Relaxed structures: I4/mmm Pa(110) on Pnma LaBO3(011)

6 cells of Pa(110) on 1 of LaBO3(011), with [1-10] along [100]; the film is strained by +5.0% and +1.6% in the plane and −3.1% along its normal. The learned potential PET-MAD placed the film on the substrate, for up to three pairs of terminations. DFT then relaxed up to 6 Å on each side of the interface, with the rest of the substrate held and the rest of the film rigid, and the same atoms of each slab alone.

The strained slab of I4/mmm Pa(110) alone (Pa30), relaxed in r2SCAN+rVV10:
30
Lattice="5.8061 0 0 0 9.6911 0 0 0 24" pbc="T T F"
Pa 0.344 1.29 6.818
Pa 3.248 2.908 6.816
Pa 0.355 4.52 6.82
Pa 3.248 6.139 6.814
Pa 0.337 7.75 6.818
Pa 3.249 9.369 6.817
Pa 3.247 1.27 9.327
Pa 0.349 2.887 9.331
Pa 3.253 4.502 9.326
Pa 0.336 6.117 9.327
Pa 3.245 7.729 9.327
Pa 0.347 9.351 9.33
Pa 0.285 1.276 12.049
Pa 3.188 2.892 12.049
Pa 0.285 4.507 12.049
Pa 3.188 6.122 12.049
Pa 0.285 7.737 12.049
Pa 3.188 9.352 12.049
Pa 3.191 1.099 14.709
Pa 0.288 2.715 14.709
Pa 3.191 4.33 14.709
Pa 0.288 5.945 14.709
Pa 3.191 7.56 14.709
Pa 0.288 9.175 14.709
Pa 0.296 1.424 17.283
Pa 3.199 3.039 17.283
Pa 0.296 4.654 17.283
Pa 3.199 6.27 17.283
Pa 0.296 7.885 17.283
Pa 3.199 9.5 17.283
